Relaxed surfaces of CdTeO2F2 (Cmcm)

Miller indices refer to the conventional cell with roughly a = 6.8 Å, b = 7.1 Å, c = 7.5 Å. A slab's termination, or an adsorbate's site, needn't be the most stable one. Unless it was free, the lattice is the bulk crystal's, which may come from another functional.

A (110) slab (6 Cd, 12 F, 12 O and 6 Te atoms), relaxed in r2SCAN:
36
Lattice="4.9618 0 0 0 7.5346 0 0 0 31.7412" pbc="T T F"
F 0.28 5.651 7.56
Te 1.892 5.651 8.632
O 1.369 4.161 9.58
O 1.369 7.141 9.58
F 3.64 5.651 10.192
Cd 4.803 3.847 10.963
Cd 4.803 7.454 10.963
F 0.948 1.884 11.73
O 3.276 0.448 12.307
O 3.276 3.319 12.307
F 0.556 5.651 12.32
Te 2.527 1.884 13.195
Te 2.258 5.651 13.586
O 1.516 4.198 14.453
O 1.516 7.104 14.453
F 4.204 1.884 14.553
F 3.775 5.651 15.106
Cd 0 0 15.871
Cd 0 3.767 15.871
F 1.186 1.884 16.635
F 0.758 5.651 17.188
O 3.446 0.43 17.288
O 3.446 3.337 17.288
Te 2.704 1.884 18.155
Te 2.435 5.651 18.547
F 4.406 1.884 19.422
O 1.686 4.216 19.434
O 1.686 7.086 19.434
F 4.013 5.651 20.011
Cd 0.159 0.08 20.779
Cd 0.159 3.687 20.779
F 1.321 1.884 21.549
O 3.593 0.393 22.161
O 3.593 3.374 22.161
Te 3.07 1.884 23.11
F 4.682 1.884 24.181

A (100) slab (6 Cd, 12 F, 12 O and 6 Te atoms), relaxed in r2SCAN:
36
Lattice="6.9122 0 0 0 7.5346 0 0 0 24.3344" pbc="T T F"
F 0.431 1.884 7.365
F 6.481 5.651 7.365
Cd 0 0 8.397
Cd 0 3.767 8.397
O 4.786 0.458 8.641
Te 3.631 1.884 8.608
O 4.786 3.309 8.641
O 2.126 4.225 8.641
Te 3.281 5.651 8.608
O 2.126 7.077 8.641
F 0.397 1.884 10.077
F 6.515 5.651 10.077
F 3.539 1.884 10.627
F 3.374 5.651 10.627
Cd 3.456 0 12.167
O 1.419 0.412 12.167
Te 0.282 1.884 12.167
O 1.419 3.356 12.167
Cd 3.456 3.767 12.167
O 5.493 4.179 12.167
Te 6.63 5.651 12.167
O 5.493 7.123 12.167
F 3.539 1.884 13.708
F 3.374 5.651 13.708
F 0.397 1.884 14.257
F 6.515 5.651 14.257
O 4.786 0.458 15.693
Te 3.631 1.884 15.726
O 4.786 3.309 15.693
O 2.126 4.225 15.693
Te 3.281 5.651 15.726
O 2.126 7.077 15.693
Cd 0 0 15.938
Cd 0 3.767 15.938
F 0.431 1.884 16.969
F 6.481 5.651 16.969
